Relaxed crystal structures

Na3CaCl3 (Pm-3m), relaxed in r2SCAN+rVV10:
{"group": "Pm-3m", "cell": {"a": 5.702}, "sites": [["Cl", "3c", 0, 0.5, 0.5], ["Ca", "1b", 0.5, 0.5, 0.5], ["Na", "3d", 0.5, 0, 0]]}

K3HgCl3 (Pm-3m), relaxed in r2SCAN+rVV10:
{"group": "Pm-3m", "cell": {"a": 6.279}, "sites": [["K", "3c", 0, 0.5, 0.5], ["Hg", "1b", 0.5, 0.5, 0.5], ["Cl", "3d", 0.5, 0, 0]]}

Mg3PCl3 (Pm-3m), relaxed in r2SCAN:
{"group": "Pm-3m", "cell": {"a": 5.213}, "sites": [["Mg", "3c", 0, 0.5, 0.5], ["P", "1b", 0.5, 0.5, 0.5], ["Cl", "3d", 0.5, 0, 0]]}
